Relaxed structures: Fm-3m Co(110) on Fm-3m Al(110)

4 cells of Co(110) on 3 of Al(110), with [1-10] along [1-1-2]; the film is strained by −1.6% and −1.6% in the plane and +1.8% along its normal. The learned potential PET-MAD placed the film on the substrate, for up to three pairs of terminations. DFT then relaxed up to 6 Å on each side of the interface, with the rest of the substrate held and the rest of the film rigid, and the same atoms of each slab alone.

The interface (Al27Co40), relaxed in r2SCAN+rVV10:
67
Lattice="2.8127 3.9777 0 -5.6254 3.9777 0 0 0 38.4" pbc="T T F"
Al 0 0.001 7.333
Al -2.813 3.978 7.333
Al 0 3.978 7.333
Al -1.407 1.988 8.652
Al 1.405 1.988 8.652
Al -1.407 5.965 8.652
Al -5.624 3.976 10.125
Al -2.812 3.976 10.125
Al 0.001 3.976 10.125
Al -1.405 1.987 11.494
Al -4.218 5.965 11.494
Al -1.405 5.965 11.494
Al 0 0 12.935
Al -2.813 3.978 12.935
Al 0 3.978 12.935
Al -1.372 2.038 14.245
Al -1.44 5.919 14.246
Al 1.407 1.99 14.489
Al 0 0.003 15.592
Al -2.866 3.582 15.916
Al 0.056 4.381 15.918
Al -0.687 2.071 16.896
Al -2.123 5.892 16.897
Al -5.62 3.985 18.431
Al -2.811 1.998 18.465
Al -1.401 3.984 18.531
Al 1.408 1.999 18.553
Co -0.716 1.995 19.736
Co -2.092 5.976 19.735
Co -3.518 3.984 19.818
Co 0.712 3.989 19.819
Co 0.003 0.008 21.038
Co -2.81 1.997 21.049
Co 1.409 1.997 21.062
Co -1.403 3.986 21.061
Co -0.7 1.996 22.279
Co -3.513 3.986 22.309
Co 0.706 3.987 22.309
Co -2.108 5.976 22.279
Co 0.003 0.009 23.522
Co -2.81 1.997 23.525
Co 1.409 1.997 23.53
Co -1.403 3.986 23.529
Co -0.7 1.997 24.773
Co -3.514 3.986 24.78
Co 0.707 3.986 24.78
Co -2.107 5.976 24.773
Co 0.003 0.009 26.031
Co -2.81 1.997 26.031
Co 1.409 1.997 26.031
Co -1.404 3.986 26.031
Co -0.7 1.997 27.292
Co -3.513 3.986 27.292
Co 0.706 3.986 27.292
Co -2.107 5.975 27.292
Co 0.003 0.009 28.552
Co -2.81 1.997 28.552
Co 1.409 1.997 28.552
Co -1.404 3.986 28.552
Co -0.7 1.997 29.813
Co -3.513 3.986 29.813
Co 0.706 3.986 29.813
Co -2.107 5.975 29.813
Co 0.003 0.009 31.073
Co -2.81 1.997 31.073
Co 1.409 1.997 31.073
Co -1.404 3.986 31.073

The strained slab of Fm-3m Co(110) alone (Co40), relaxed in r2SCAN+rVV10:
40
Lattice="2.8127 3.9777 0 -5.6254 3.9777 0 0 0 25.6" pbc="T T F"
Co -0.701 1.997 7.32
Co -3.514 3.986 7.32
Co 0.705 3.986 7.32
Co -2.108 5.975 7.32
Co 0.002 0.008 8.401
Co -2.811 1.997 8.401
Co 1.408 1.997 8.401
Co -1.405 3.986 8.401
Co -0.701 1.997 9.687
Co -3.514 3.986 9.687
Co 0.705 3.986 9.687
Co -2.108 5.975 9.687
Co 0.002 0.008 10.92
Co -2.811 1.997 10.92
Co 1.408 1.997 10.92
Co -1.405 3.986 10.92
Co -0.702 1.997 12.184
Co -3.514 3.986 12.184
Co 0.705 3.986 12.184
Co -2.108 5.975 12.184
Co 0.002 0.008 13.43
Co -2.811 1.997 13.43
Co 1.408 1.997 13.43
Co -1.405 3.986 13.43
Co -0.702 1.997 14.691
Co -3.514 3.986 14.691
Co 0.705 3.986 14.691
Co -2.108 5.975 14.691
Co 0.002 0.008 15.951
Co -2.811 1.997 15.951
Co 1.408 1.997 15.951
Co -1.405 3.986 15.951
Co -0.702 1.997 17.212
Co -3.514 3.986 17.212
Co 0.705 3.986 17.212
Co -2.108 5.975 17.212
Co 0.002 0.008 18.473
Co -2.811 1.997 18.473
Co 1.408 1.997 18.473
Co -1.405 3.986 18.473
